Relaxed crystal structures

SrY3As3 (P4/mmm), relaxed in r2SCAN+rVV10:
{"group": "P4/mmm", "cell": {"a": 4.082, "c": 12.01}, "sites": [["Sr", "1a", 0, 0, 0], ["As", "2g", 0, 0, 0.2531], ["Y", "2h", 0.5, 0.5, 0.2659], ["Y", "1b", 0, 0, 0.5], ["As", "1d", 0.5, 0.5, 0.5]]}

Sr2Y3As3 (I4/mmm), relaxed in r2SCAN+rVV10:
{"group": "I4/mmm", "cell": {"a": 4.089, "c": 30.484}, "sites": [["Y", "2a", 0, 0, 0], ["As", "2b", 0, 0, 0.5], ["As", "4e", 0, 0, 0.0973], ["Y", "4e", 0, 0, 0.4079], ["Sr", "4e", 0, 0, 0.197]]}

Sr2Y4As3 (P-3m1), relaxed in r2SCAN+rVV10:
{"group": "P-3m1", "cell": {"a": 4.11, "c": 19.922}, "sites": [["As", "1a", 0, 0, 0], ["Y", "2d", "1/3", "2/3", 0.0811], ["As", "2d", "2/3", "1/3", 0.1683], ["Y", "2c", 0, 0, 0.2439], ["Sr", "2d", "2/3", "1/3", 0.4081]]}

Li2Sr2Y3As3 (I4/mmm), no spin, relaxed in r2SCAN+rVV10:
{"group": "I4/mmm", "cell": {"a": 4.064, "c": 38.521}, "sites": [["Y", "2a", 0, 0, 0], ["As", "2b", 0, 0, 0.5], ["As", "4e", 0, 0, 0.0762], ["Y", "4e", 0, 0, 0.4267], ["Li", "4e", 0, 0, 0.1401], ["Sr", "4e", 0, 0, 0.2939]]}

Sr2Lu3As3 (I4/mmm), relaxed in r2SCAN+rVV10:
{"group": "I4/mmm", "cell": {"a": 3.984, "c": 30.224}, "sites": [["Lu", "2a", 0, 0, 0], ["As", "2b", 0, 0, 0.5], ["As", "4e", 0, 0, 0.0958], ["Lu", "4e", 0, 0, 0.4097], ["Sr", "4e", 0, 0, 0.1959]]}

SrY5As4 (P-3m1), relaxed in r2SCAN+rVV10:
{"group": "P-3m1", "cell": {"a": 4.096, "c": 19.8}, "sites": [["Sr", "1a", 0, 0, 0], ["Y", "2d", "1/3", "2/3", 0.1689], ["As", "2c", 0, 0, 0.2456], ["Y", "2d", "2/3", "1/3", 0.3345], ["As", "2d", "1/3", "2/3", 0.4155], ["Y", "1b", 0, 0, 0.5]]}
